Relaxed structures from a DFT study of the aqueous equilibrium [Ni(SO4)(H2O)5] + SO4²⁻ ⇌ [Ni(SO4)2(H2O)4]²⁻ + H2O; ligand, in any protonation state: sulfate

They can include metastable forms and fragments. Learned potentials proposed many of the starting structures.

A dissolved species (8 H, 1 Ni, 12 O and 2 S atoms, charge -2, triplet), relaxed in B3LYP-D4 in a continuum of water:
23
pbc="F F F"
Ni 0.032 0.027 0.052
O 1.016 -1.763 -0.306
S 2.519 -1.915 -0.256
O 3.11 -0.972 -1.248
O 2.873 -3.303 -0.57
O 2.973 -1.541 1.114
O -0.974 1.807 0.406
S -2.478 1.943 0.373
O -2.946 1.538 -0.984
O -3.048 1.014 1.391
O -2.843 3.333 0.664
O 1.231 0.375 1.746
O -1.323 -1.011 1.285
O -1.146 -0.298 -1.66
O 1.425 1.088 -1.124
H 1.98 -0.276 1.66
H 1.64 1.254 1.724
H -1.703 -1.789 0.849
H -2.079 -0.375 1.415
H -1.521 -1.192 -1.688
H -1.919 0.321 -1.551
H 2.139 0.419 -1.31
H 1.042 1.315 -1.985

A dissolved species (6 H, 1 Ni, 11 O and 2 S atoms, charge -2, triplet), relaxed in B3LYP-D4 in a continuum of water:
20
pbc="F F F"
Ni 0.217 0.109 -0.221
O -1.295 -1.214 0.249
S -2.19 -1.058 1.458
O -3.138 -2.175 1.501
O -2.9 0.248 1.34
O -1.323 -1.042 2.672
O 1.431 -1.476 -1.007
S 1.182 -1.054 -2.438
O -0.052 -0.184 -2.319
O 2.314 -0.221 -2.901
O 0.95 -2.203 -3.311
O 1.756 1.49 -0.727
O 0.896 0.06 1.742
O -1.099 1.698 0.03
H 2.446 1.55 -0.046
H 2.203 1.116 -1.52
H 0.136 -0.328 2.262
H 1.059 0.938 2.12
H -1.862 1.325 0.553
H -0.732 2.42 0.565

A dissolved species (8 H, 1 Ni, 12 O and 2 S atoms, charge -2, triplet), relaxed in B3LYP-D4 in a continuum of water:
23
pbc="F F F"
Ni 0.198 -0.102 0.102
O 0.126 0.847 -1.75
S 0.766 0.29 -3
O 2.229 0.147 -2.743
O 0.177 -1.055 -3.261
O 0.515 1.204 -4.119
O -1.818 0.303 0.377
S -2.406 0.806 1.675
O -2.116 -0.204 2.734
O -1.732 2.092 2.018
O -3.851 0.995 1.509
O 0.697 1.743 0.987
O -0.313 -1.936 -0.799
O 2.241 -0.5 -0.167
O 0.271 -1.089 1.962
H -1.256 -2.114 -0.656
H -0.585 -0.841 2.412
H 1.37 1.649 1.679
H 2.451 -1.44 -0.047
H 0.976 -0.75 2.534
H 2.413 -0.306 -1.131
H -0.137 2.021 1.456
H -0.215 -1.761 -1.775

A dissolved species (8 H, 1 Ni, 12 O and 2 S atoms, charge -2, triplet), relaxed in B3LYP-D4 in a continuum of water:
23
pbc="F F F"
Ni 0.226 -0.056 0.137
O 0.205 0.886 -1.718
S 0.854 0.31 -2.955
O 2.311 0.149 -2.677
O 0.249 -1.028 -3.214
O 0.63 1.219 -4.084
O -1.795 0.374 0.36
S -2.402 0.92 1.631
O -2.116 -0.046 2.731
O -1.742 2.222 1.933
O -3.846 1.091 1.44
O 0.727 1.778 1.036
O -0.279 -1.894 -0.757
O 2.27 -0.481 -0.096
O 0.268 -0.988 2.027
H -1.226 -2.063 -0.632
H 0.275 -1.954 1.939
H 1.353 1.667 1.768
H 2.472 -1.42 0.037
H -0.614 -0.758 2.432
H 2.462 -0.297 -1.058
H -0.121 2.096 1.452
H -0.161 -1.725 -1.733

A dissolved species (8 H, 1 Ni, 12 O and 2 S atoms, charge -2, triplet), relaxed in B3LYP-D4 in a continuum of water:
23
pbc="F F F"
Ni -0.006 -0.167 -0.016
O -0.491 1.229 1.448
S -0.281 1 2.925
O -0.733 2.18 3.669
O -1.06 -0.211 3.32
O 1.172 0.748 3.149
O 0.698 1.377 -1.219
S 0.453 1.458 -2.707
O 1.09 2.666 -3.24
O -1.021 1.486 -2.93
O 1.025 0.231 -3.335
O 1.906 -0.359 0.844
O -0.79 -1.725 1.161
O -1.918 0.075 -0.864
O 0.558 -1.586 -1.462
H -0.177 -2.165 -1.718
H -2.308 -0.767 -1.143
H -0.145 -2.432 1.319
H 1.797 0.007 1.765
H -0.953 -1.306 2.052
H -1.752 0.591 -1.702
H 2.167 -1.286 0.957
H 0.77 -1.044 -2.273

A dissolved species (6 H, 1 Ni, 11 O and 2 S atoms, charge -2, triplet), relaxed in B3LYP-D4 in a continuum of water:
20
pbc="F F F"
Ni 0.327 0.085 -0.093
O -3.056 0.524 0.485
S -2.669 -0.835 0.013
O -1.248 -1.098 0.467
O -3.548 -1.865 0.574
O -2.686 -0.866 -1.478
O 2.165 1.139 -0.242
S 2.673 0.619 1.088
O 1.404 0.138 1.76
O 3.563 -0.537 0.847
O 3.33 1.67 1.861
O -0.345 0.254 -2.058
O 1.402 -1.669 -0.633
O -0.725 1.823 0.416
H 0.975 -2.462 -0.27
H -1.264 -0.134 -2.032
H -0.453 2.143 1.291
H 2.276 -1.612 -0.19
H -0.457 1.178 -2.33
H -1.664 1.506 0.522

A dissolved species (6 H, 1 Ni, 11 O and 2 S atoms, charge -2, triplet), relaxed in B3LYP-D4 in a continuum of water:
20
pbc="F F F"
Ni 0.3 0.036 -0.019
O -3.086 0.528 0.55
S -2.718 -0.833 0.067
O -1.304 -1.123 0.525
O -3.617 -1.853 0.613
O -2.727 -0.848 -1.424
O 2.129 1.129 -0.141
S 2.652 0.554 1.158
O 1.393 0.017 1.811
O 3.559 -0.574 0.859
O 3.292 1.576 1.981
O -0.361 0.214 -1.983
O 1.366 -1.728 -0.557
O -0.736 1.777 0.516
H 2.281 -1.616 -0.218
H -1.293 -0.145 -1.962
H -0.462 2.089 1.392
H 1.453 -1.814 -1.519
H -0.44 1.139 -2.266
H -1.681 1.474 0.615

A dissolved species (6 H, 1 Ni, 11 O and 2 S atoms, charge -2, triplet), relaxed in B3LYP-D4 in a continuum of water:
20
pbc="F F F"
Ni 0.201 -0.112 -0.244
O -0.955 1.179 0.847
S -1.997 0.709 1.842
O -3.014 -0.085 1.098
O -2.601 1.879 2.485
O -1.317 -0.165 2.84
O 1.407 -1.072 -1.697
S 1.412 0.129 -2.622
O 0.239 0.942 -2.119
O 2.66 0.893 -2.409
O 1.238 -0.268 -4.017
O 0.497 -1.419 1.354
O -1.507 -1.176 -0.815
O 1.933 0.982 0.338
H -0.109 -1.06 2.061
H 1.396 -1.338 1.708
H -1.403 -2.136 -0.715
H -2.206 -0.906 -0.158
H 2.433 1.175 -0.485
H 1.692 1.846 0.708

A dissolved species (4 H, 1 Ni, 10 O and 2 S atoms, charge -2, triplet), relaxed in B3LYP-D4 in a continuum of water:
17
pbc="F F F"
Ni 0.023 -0.073 -0.029
O 0.514 1.786 -0.959
S 1.625 1.153 -1.77
O 1.276 -0.323 -1.7
O 1.636 1.637 -3.147
O 2.914 1.374 -1.084
O -1.474 0.511 1.327
S -2.594 -0.045 0.463
O -2.966 -1.386 0.957
O -1.921 -0.182 -0.887
O -3.733 0.866 0.413
O 1.726 0.095 1.19
O -0.202 -2.091 0.514
H 0.334 -2.334 1.286
H 2.4 0.574 0.658
H 1.578 0.644 1.977
H -1.136 -2.209 0.792

A dissolved species (6 H, 1 Ni, 11 O and 2 S atoms, charge -2, triplet), relaxed in B3LYP-D4 in a continuum of water:
20
pbc="F F F"
Ni 0.322 -0.028 -0.113
O -1.169 0.977 0.861
S -2.611 0.511 0.866
O -3.064 0.408 -0.551
O -3.42 1.477 1.613
O -2.653 -0.837 1.499
O 2.149 -0.866 -0.774
S 2.964 -0.181 0.306
O 1.911 0.215 1.317
O 3.579 1.039 -0.259
O 3.957 -1.085 0.881
O -0.857 -0.392 -1.795
O -0.275 -1.822 0.789
O 0.934 1.813 -0.997
H -1.775 -0.145 -1.492
H -0.9 -1.333 -2.025
H -0.336 -2.559 0.161
H -1.205 -1.645 1.098
H 1.903 1.884 -0.857
H 0.546 2.568 -0.526

A dissolved species (8 H, 1 Ni, 12 O and 2 S atoms, charge -2, triplet), relaxed in B3LYP-D4 in a continuum of water:
23
pbc="F F F"
Ni 0.094 -0.03 0
O 0.505 1.174 1.637
S 0.349 0.728 3.072
O 1.233 -0.453 3.287
O -1.073 0.327 3.277
O 0.719 1.834 3.961
O -0.309 -1.237 -1.636
S -0.18 -0.783 -3.072
O 1.233 -0.365 -3.298
O -0.554 -1.889 -3.96
O -1.081 0.389 -3.267
O -0.928 1.584 -0.892
O -1.673 -0.732 0.91
O 1.159 -1.614 0.885
O 1.878 0.623 -0.905
H -1.79 1.74 -0.476
H -1.119 1.273 -1.819
H -2.468 -0.357 0.5
H -1.639 -0.367 1.836
H 0.639 -2.433 0.9
H 1.265 -1.344 1.838
H 1.796 0.34 -1.857
H 1.944 1.59 -0.922

A dissolved species (8 H, 1 Ni, 12 O and 2 S atoms, charge -2, triplet), relaxed in B3LYP-D4 in a continuum of water:
23
pbc="F F F"
Ni -0.096 -0.222 0.035
O -0.372 1.777 0.52
S -0.634 2.274 1.922
O -1.884 1.626 2.415
O -0.771 3.734 1.899
O 0.512 1.856 2.78
O 1.527 0.303 -1.16
S 1.781 -0.287 -2.526
O 0.593 -0.001 -3.381
O 2.995 0.309 -3.093
O 1.933 -1.764 -2.371
O -1.757 -0.746 1.22
O 0.175 -2.248 -0.44
O 1.221 -0.453 1.661
O -1.391 0.018 -1.609
H -1.939 0.068 1.767
H -1.548 -1.449 1.855
H 0.835 -2.25 -1.189
H -0.631 -2.65 -0.8
H 1.068 0.359 2.218
H 0.98 -1.206 2.223
H -0.775 0.069 -2.391
H -1.824 0.884 -1.556

A dissolved species (6 H, 1 Ni, 11 O and 2 S atoms, charge -2, triplet), relaxed in B3LYP-D4 in a continuum of water:
20
pbc="F F F"
Ni -0.071 -0.157 0.282
O 1.359 0.486 -1.06
S 1.027 0.984 -2.449
O 0.124 2.163 -2.311
O 2.268 1.346 -3.139
O 0.31 -0.106 -3.17
O 1.051 0.621 1.934
S 1.506 -0.755 2.368
O 1.255 -1.595 1.133
O 0.629 -1.232 3.46
O 2.917 -0.765 2.749
O -1.535 -0.857 1.662
O -0.918 -1.36 -1.185
O -1.229 1.523 -0.118
H -0.852 1.899 -0.962
H -0.57 -0.994 -2.046
H -1.049 -1.062 2.492
H -2.179 -0.171 1.902
H -2.158 1.316 -0.309
H -1.884 -1.286 -1.231

A dissolved species (6 H, 1 Ni, 11 O and 2 S atoms, charge -2, triplet), relaxed in B3LYP-D4 in a continuum of water:
20
pbc="F F F"
Ni 0.214 0.158 -0.204
O -1.435 -1.007 0.229
S -1.481 -1.982 1.384
O -0.408 -2.996 1.171
O -1.204 -1.225 2.638
O -2.804 -2.613 1.429
O -1.028 1.755 -0.892
S -0.724 1.467 -2.348
O -0.164 0.061 -2.3
O -1.926 1.541 -3.175
O 0.333 2.39 -2.813
O 1.919 1.341 -0.687
O 1.439 -1.512 -0.034
O 0.431 0.684 1.799
H 1.659 1.906 -1.447
H 2.15 1.958 0.027
H 2.219 -1.362 0.523
H 0.89 -2.199 0.438
H -0.178 0.057 2.283
H 0.098 1.577 1.98

A dissolved species (2 H, 1 Ni, 9 O and 2 S atoms, charge -2, singlet), relaxed in B3LYP-D4 in a continuum of water:
14
pbc="F F F"
Ni -0.466 -0.077 -0.259
O -1.912 -0.506 -3.462
S -0.894 0.226 -2.734
O 0.043 -0.73 -1.974
O -1.492 0.93 -1.501
O -0.141 1.157 -3.553
O 0.809 -0.023 2.806
S 1.604 -0.786 1.798
O 0.611 -1.265 0.722
O 2.604 0.081 1.163
O 2.189 -1.992 2.386
O -1.17 0.726 1.321
H -0.488 0.573 2.049
H -1.298 1.686 1.238

A dissolved species (4 H, 1 Ni, 10 O and 2 S atoms, charge -2, singlet), relaxed in B3LYP-D4 in a continuum of water:
17
pbc="F F F"
Ni -0.125 0.217 0.024
O 0.306 0.099 -1.803
S 1.369 0.929 -2.55
O 2.655 0.736 -1.818
O 0.965 2.339 -2.524
O 1.44 0.38 -3.903
O -0.617 0.264 1.839
S -1.254 -0.96 2.532
O -1.54 -0.548 3.906
O -0.314 -2.084 2.455
O -2.508 -1.268 1.785
O 1.65 0.651 0.551
O -1.934 -0.122 -0.463
H 2.006 0.03 1.209
H 2.25 0.637 -0.26
H -2.003 -0.657 -1.272
H -2.346 -0.643 0.294

A dissolved species (1 Ni, 8 O and 2 S atoms, charge -2, singlet), relaxed in B3LYP-D4 in a continuum of water:
11
pbc="F F F"
Ni 0 0 0
O 0.126 -0.887 -1.681
S -1.382 -1.191 -1.754
O -1.781 -0.527 -0.424
O -1.63 -2.62 -1.72
O -1.998 -0.517 -2.882
O 1.781 0.527 0.424
S 1.382 1.191 1.754
O -0.126 0.887 1.681
O 1.63 2.62 1.72
O 1.998 0.518 2.882

A dissolved species (2 H, 1 Ni, 9 O and 2 S atoms, charge -2, singlet), relaxed in B3LYP-D4 in a continuum of water:
14
pbc="F F F"
Ni -0.377 -0.031 0.38
O -3.844 -0.456 0.983
S -2.742 -0.901 0.152
O -2.029 0.29 -0.513
O -1.557 -1.38 1.012
O -3.115 -1.903 -0.829
O 1.783 0.404 -2.192
S 1.901 1.315 -1.047
O 0.521 1.439 -0.371
O 2.296 2.669 -1.435
O 2.831 0.752 -0.022
O 1.131 -0.543 1.428
H 1.945 -0.15 0.98
H 1.257 -1.506 1.475

A dissolved species (4 H, 1 Ni, 10 O and 2 S atoms, charge -2, singlet), relaxed in B3LYP-D4 in a continuum of water:
17
pbc="F F F"
Ni -0.213 -0.098 -0.036
O -0.313 -0.361 -1.896
S 0.857 -0.984 -2.687
O 0.389 -1.12 -4.067
O 2.026 -0.104 -2.568
O 1.13 -2.315 -2.072
O -0.056 0.092 1.828
S -0.847 1.083 2.706
O -2.272 0.743 2.624
O -0.598 2.444 2.147
O -0.305 0.955 4.058
O -0.476 1.763 -0.335
O -0.03 -1.975 0.215
H 0.216 2.147 -0.899
H 0.476 -2.319 -0.585
H -0.464 2.241 0.553
H 0.481 -2.192 1.013

A dissolved species (2 H, 1 Ni, 9 O and 2 S atoms, charge -2, singlet), relaxed in B3LYP-D4 in a continuum of water:
14
pbc="F F F"
Ni -0.473 0.026 0.07
O 2.723 -0.756 -0.937
S 2.551 0.152 0.203
O 1.208 -0.169 0.889
O 2.469 1.569 -0.26
O 3.586 -0.014 1.224
O -2.275 -0.044 -0.537
S -2.554 -1.416 0.104
O -1.159 -1.628 0.719
O -2.838 -2.417 -0.907
O -3.571 -1.314 1.133
O -0.057 1.7 -0.749
H -0.538 2.443 -0.345
H 0.929 1.866 -0.608

A dissolved species (4 H, 1 Ni, 10 O and 2 S atoms, charge -2, singlet), relaxed in B3LYP-D4 in a continuum of water:
17
pbc="F F F"
Ni -0.091 0.098 -0.94
O -1.655 1.114 -0.812
S -2.148 1.379 0.631
O -1.058 2.101 1.323
O -2.394 0.055 1.243
O -3.365 2.178 0.521
O 1.248 -2.304 0.646
S 2.2 -1.436 -0.082
O 1.447 -0.892 -1.318
O 3.356 -2.175 -0.585
O 2.588 -0.261 0.728
O -1.1 -1.527 -0.68
O 0.981 1.656 -0.551
H 0.445 2.107 0.146
H -1.755 -1.256 0.008
H 1.751 1.264 -0.071
H -0.45 -2.1 -0.205

A dissolved species (2 H, 1 Ni, 9 O and 2 S atoms, charge -2, singlet), relaxed in B3LYP-D4 in a continuum of water:
14
pbc="F F F"
Ni -0.103 0.404 -0.356
O -1.204 -1.018 0.189
S -0.634 -2.326 0.772
O -1.772 -3.226 0.959
O 0.06 -2.018 2.028
O 0.322 -2.865 -0.24
O -0.923 1.727 0.743
S -0.025 2.865 0.226
O 0.794 2.026 -0.772
O -0.804 3.878 -0.46
O 0.819 3.389 1.283
O 0.862 -0.713 -1.562
H 0.808 -1.645 -1.177
H 1.802 -0.479 -1.632

A dissolved species (2 H, 1 Ni, 9 O and 2 S atoms, charge -2, singlet), relaxed in B3LYP-D4 in a continuum of water:
14
pbc="F F F"
Ni -0.307 -0.338 0.287
O -0.755 1.07 -0.875
S 0.191 1.578 -1.98
O -0.56 2.582 -2.736
O 0.528 0.399 -2.832
O 1.399 2.126 -1.352
O 0 -1.584 1.689
S -0.35 -0.581 2.805
O -1.52 -1.01 3.547
O -0.677 0.615 1.893
O 0.804 -0.304 3.64
O 0.082 -1.516 -1.16
H 0.334 -0.93 -1.942
H 0.832 -2.109 -0.985

A dissolved species (2 H, 1 Ni, 9 O and 2 S atoms, charge -2, singlet), relaxed in B3LYP-D4 in a continuum of water:
14
pbc="F F F"
Ni 0.016 0.478 -0.221
O -0.464 -1.075 2.679
S -1.146 -1.706 1.509
O -1.369 -0.589 0.471
O -2.474 -2.2 1.875
O -0.295 -2.742 0.912
O 1.243 1.544 -1.205
S 0.635 1.177 -2.572
O -0.468 0.241 -2.048
O 1.59 0.457 -3.392
O 0.067 2.344 -3.22
O 0.671 0.923 1.512
H 0.354 0.197 2.139
H 1.642 0.95 1.562

A dissolved species (4 H, 1 Ni, 10 O and 2 S atoms, charge -2, singlet), relaxed in B3LYP-D4 in a continuum of water:
17
pbc="F F F"
Ni 0.007 0.006 0.008
O -1.232 1.422 -0.03
S -2.556 1.472 0.759
O -3.404 0.358 0.319
O -2.201 1.325 2.201
O -3.147 2.782 0.487
O 1.25 -1.409 0.049
S 2.553 -1.482 -0.77
O 2.165 -1.369 -2.207
O 3.147 -2.787 -0.481
O 3.415 -0.361 -0.377
O -0.199 -0.261 1.884
O 0.211 0.271 -1.868
H 0.623 -0.097 2.376
H 0.897 -0.376 -2.224
H -0.62 0.14 -2.355
H -0.909 0.366 2.23

A dissolved species (4 H, 1 Ni, 10 O and 2 S atoms, charge -2, singlet), relaxed in B3LYP-D4 in a continuum of water:
17
pbc="F F F"
Ni -0.357 0.464 0.402
O -0.325 -1.194 1.288
S -0.834 -2.504 0.656
O -2.272 -2.283 0.314
O -0.053 -2.784 -0.554
O -0.687 -3.536 1.682
O 1.46 0.687 0.832
S 2.543 0.942 -0.236
O 2.146 2.19 -0.954
O 3.798 1.127 0.492
O 2.577 -0.199 -1.156
O -0.37 2.205 -0.388
O -2.236 0.281 0.108
H -0.962 2.309 -1.152
H -2.556 0.627 -0.742
H 0.571 2.375 -0.717
H -2.445 -0.709 0.124

A dissolved species (4 H, 1 Ni, 10 O and 2 S atoms, charge -2, singlet), relaxed in B3LYP-D4 in a continuum of water:
17
pbc="F F F"
Ni 0.62 -0.214 0.275
O 0.226 -1.355 -1.167
S -0.08 -0.842 -2.588
O -0.255 -2.031 -3.422
O -1.277 0.005 -2.54
O 1.109 -0.049 -3.02
O -0.75 -1.047 1.258
S -1.891 -0.262 1.935
O -1.246 0.675 2.903
O -2.714 -1.254 2.628
O -2.629 0.481 0.909
O 1.078 0.838 1.805
O 2.086 0.52 -0.708
H 0.242 0.916 2.369
H 1.859 0.41 -1.688
H 2.247 1.466 -0.559
H 1.375 1.743 1.611

A dissolved species (4 H, 1 Ni, 10 O and 2 S atoms, charge -2, singlet), relaxed in B3LYP-D4 in a continuum of water:
17
pbc="F F F"
Ni -0.314 0.457 0.314
O -0.364 -1.194 1.21
S -0.964 -2.476 0.598
O -2.391 -2.17 0.278
O -0.221 -2.808 -0.622
O -0.86 -3.508 1.63
O 1.501 0.607 0.779
S 2.61 0.831 -0.268
O 2.275 2.099 -0.981
O 3.859 0.958 0.483
O 2.616 -0.303 -1.199
O -0.253 2.197 -0.471
O -2.169 0.357 -0.147
H -0.836 2.286 -1.244
H -2.465 -0.598 0.008
H 0.695 2.339 -0.788
H -2.72 0.924 0.42

A dissolved species with 12 outer waters (32 H, 1 Ni, 24 O and 2 S atoms, charge -2, triplet), relaxed in B3LYP-D4 in a continuum of water:
59
pbc="F F F"
Ni -0.136 0.094 0.117
O 0.424 0.769 -1.793
S 0.813 -0.128 -2.941
O 1.989 -0.945 -2.486
O -0.324 -1.039 -3.227
O 1.172 0.691 -4.095
O -2.003 0.973 -0.099
S -2.734 1.791 0.933
O -2.733 1.011 2.218
O -2.002 3.054 1.149
O -4.11 2.008 0.47
O 0.531 1.899 0.969
O -0.976 -1.678 -0.641
O 1.743 -0.849 0.231
O -0.574 -0.604 2.048
H -1.95 -1.792 -0.429
H -0.828 -1.54 2.03
H 1.036 1.821 1.827
H 1.579 -1.802 0.456
H -1.395 -0.111 2.292
H 2.028 -0.886 -0.715
H -0.251 2.469 1.143
H -0.9 -1.639 -1.622
O 4.56 0.013 -2.657
H 3.641 -0.343 -2.627
H 5.122 -0.73 -2.388
O 1.918 3.033 -1.141
H 1.527 2.85 -0.259
H 1.485 2.325 -1.661
O -4.952 -0.04 -1.33
H -4.766 0.673 -0.682
H -4.259 0.1 -2.014
O 0.927 -3.442 0.363
H 1.377 -3.667 -0.484
H 0.104 -2.999 0.06
O 4.459 2.002 -0.702
H 4.546 1.308 -1.396
H 3.577 2.411 -0.881
O 2.027 -3.682 -2.186
H 2.014 -2.711 -2.358
H 2.96 -3.934 -2.252
O -3.543 -2.09 -0.076
H -4.083 -1.405 -0.537
H -3.712 -1.919 0.881
O -4.096 -1.353 2.541
H -3.649 -0.477 2.468
H -3.605 -1.827 3.228
O 2.102 1.704 3.117
H 1.795 1.047 3.761
H 2.827 1.252 2.608
O -2.657 0.625 -2.781
H -1.972 -0.013 -3.062
H -2.385 0.86 -1.867
O 3.865 0.439 1.495
H 3.153 -0.104 1.09
H 4.133 1.043 0.757
O -1.386 2.156 4.384
H -1.878 1.766 3.628
H -1.573 1.562 5.125

A dissolved species with 12 outer waters (32 H, 1 Ni, 24 O and 2 S atoms, charge -2, triplet), relaxed in B3LYP-D4 in a continuum of water:
59
pbc="F F F"
Ni 1.55 -0.517 -0.02
O 1.134 0.346 -1.866
S 1.418 -0.291 -3.205
O 2.873 -0.556 -3.3
O 0.667 -1.577 -3.262
O 0.967 0.624 -4.264
O -0.343 -0.012 0.664
S -0.601 0.823 1.878
O 0.083 0.205 3.045
O -0.051 2.185 1.634
O -2.057 0.885 2.116
O 2.377 1.337 0.538
O 0.724 -2.357 -0.637
O 3.435 -1.112 -0.725
O 2.066 -1.267 1.88
H -0.235 -2.441 -0.387
H 1.947 -2.251 1.906
H 3.077 1.189 1.218
H 3.607 -2.056 -0.583
H 1.399 -0.869 2.485
H 3.415 -0.986 -1.709
H 1.674 1.864 0.975
H 0.716 -2.311 -1.623
O 4.174 0.442 2.417
H 5.017 0.193 2.008
H 3.605 -0.355 2.336
O -0.807 -2.368 3.751
H -0.482 -1.458 3.575
H -0.21 -2.938 3.242
O -2.024 -1.214 -2.546
H -2.066 -1.698 -1.692
H -1.1 -1.347 -2.85
O 1.763 -3.912 1.413
H 1.042 -4.393 1.847
H 1.387 -3.601 0.56
O -3.776 4.375 0.618
H -3.873 3.398 0.458
H -4.573 4.628 1.107
O -3.899 1.695 0.196
H -3.245 1.379 0.858
H -3.444 1.575 -0.676
O 2.829 1.707 -6.015
H 2.198 1.306 -5.375
H 3.673 1.271 -5.826
O -3.01 -1.772 2.132
H -2.338 -2.116 2.764
H -2.819 -0.81 2.111
O -2.54 1.47 -2.16
H -1.709 1.909 -1.861
H -2.307 0.518 -2.287
O -0.19 2.672 -1.247
H 0.353 1.902 -1.529
H -0.196 2.609 -0.272
O -1.486 4.524 2.234
H -2.293 4.478 1.673
H -1.004 3.692 2.046
O -1.92 -2.678 -0.165
H -2.223 -3.592 -0.272
H -2.348 -2.345 0.671
